Relaxed crystal structures

Cd2P3Cl (C2/c), relaxed in r2SCANh:
{"group": "C2/c", "cell": {"a": 8.008, "b": 9.054, "c": 7.597, "beta": 100.54}, "sites": [["Cd", "8f", 0.2432, 0.151, 0.285], ["P", "4e", 0, 0.8044, 0.25], ["P", "8f", 0.1158, 0.0457, 0.9646], ["Cl", "4e", 0, 0.3626, 0.25]]}

Ca2P3Cl (C2/c), relaxed in r2SCANh:
{"group": "C2/c", "cell": {"a": 7.92, "b": 8.402, "c": 9.593, "beta": 95.65}, "sites": [["Ca", "8f", 0.2205, 0.1488, 0.1935], ["P", "4e", 0, 0.8477, 0.25], ["P", "8f", 0.1056, 0.011, 0.9295], ["Cl", "4e", 0, 0.4059, 0.25]]}

Ca2P3I (C2/c), relaxed in r2SCANh:
{"group": "C2/c", "cell": {"a": 8.45, "b": 9.156, "c": 9.256, "beta": 98.57}, "sites": [["Ca", "8f", 0.2222, 0.1416, 0.2081], ["P", "4e", 0, 0.8387, 0.25], ["P", "8f", 0.0989, 0.0203, 0.933], ["I", "4e", 0, 0.406, 0.25]]}

Mg2P3Br (C2/c), relaxed in r2SCANh:
{"group": "C2/c", "cell": {"a": 8.001, "b": 9.01, "c": 7.708, "beta": 100.25}, "sites": [["Mg", "8f", 0.2297, 0.1537, 0.2614], ["P", "4e", 0, 0.8021, 0.25], ["P", "8f", 0.1153, 0.0428, 0.9571], ["Br", "4e", 0, 0.364, 0.25]]}

InAl2P3 (Cmc21), relaxed in r2SCANh:
{"group": "Cmc2_1", "cell": {"a": 11.858, "b": 6.849, "c": 6.497}, "sites": [["In", "4a", 0, 0.3276, 0], ["Al", "8b", 0.1693, 0.8358, -0.0011], ["P", "4a", 0, 0.3147, 0.3919], ["P", "8b", 0.1764, 0.843, 0.3651]]}

InAl2P3 (P3m1), relaxed in r2SCANh:
{"group": "P3m1", "cell": {"a": 3.967, "c": 9.723}, "sites": [["In", "1a", 0, 0, 0], ["P", "1a", 0, 0, 0.2621], ["Al", "1b", "1/3", "2/3", 0.338], ["P", "1b", "1/3", "2/3", 0.5818], ["Al", "1c", "2/3", "1/3", 0.6582], ["P", "1c", "2/3", "1/3", 0.8999]]}

AlP (F-43m), relaxed in r2SCANh:
{"group": "F-43m", "cell": {"a": 5.475}, "sites": [["Al", "4a", 0, 0, 0], ["P", "4c", 0.25, 0.25, 0.25]]}

GaAl2P3 (P-4m2), relaxed in r2SCANh:
{"group": "P-4m2", "cell": {"a": 3.864, "c": 16.391}, "sites": [["P", "1a", 0, 0, 0], ["Ga", "2g", 0, 0.5, 0.0828], ["P", "2f", 0.5, 0.5, 0.166], ["Al", "2g", 0, 0.5, 0.7508], ["P", "2e", 0, 0, 0.3328], ["Al", "2g", 0, 0.5, 0.4164], ["P", "1c", 0.5, 0.5, 0.5]]}

Mg2P3I (C2/c), relaxed in r2SCANh:
{"group": "C2/c", "cell": {"a": 8.17, "b": 9.212, "c": 7.648, "beta": 100.1}, "sites": [["Mg", "8f", 0.2449, 0.1407, 0.2657], ["P", "4e", 0, 0.8033, 0.25], ["P", "8f", 0.1122, 0.044, 0.9577], ["I", "4e", 0, 0.3738, 0.25]]}

ScAl2P3 (Cmc21), relaxed in r2SCANh:
{"group": "Cmc2_1", "cell": {"a": 12.066, "b": 6.998, "c": 6.287}, "sites": [["Sc", "4a", 0, 0.329, 0.003], ["Al", "8b", 0.1695, 0.8355, 0.023], ["P", "4a", 0, 0.3114, 0.4161], ["P", "8b", 0.1787, 0.8463, 0.3979]]}

GaAl2P3 (P3m1), relaxed in r2SCANh:
{"group": "P3m1", "cell": {"a": 3.868, "c": 18.897}, "sites": [["Ga", "1a", 0, 0, 0], ["P", "1a", 0, 0, 0.1247], ["Ga", "1b", "1/3", "2/3", 0.1658], ["P", "1b", "1/3", "2/3", 0.2909], ["Al", "1c", "2/3", "1/3", 0.3323], ["P", "1c", "2/3", "1/3", 0.4577], ["Al", "1a", 0, 0, 0.4994], ["P", "1a", 0, 0, 0.6248], ["Al", "1b", "1/3", "2/3", 0.6665], ["P", "1b", "1/3", "2/3", 0.7919], ["Al", "1c", "2/3", "1/3", 0.8334], ["P", "1c", "2/3", "1/3", 0.9586]]}

GaAl2P3 (Cmc21), relaxed in r2SCANh:
{"group": "Cmc2_1", "cell": {"a": 11.562, "b": 6.673, "c": 6.342}, "sites": [["Ga", "4a", 0, 0.3338, 0], ["Al", "8b", 0.1667, 0.8334, -0.0012], ["P", "4a", 0, 0.3337, 0.3737], ["P", "8b", 0.1663, 0.8329, 0.3733]]}
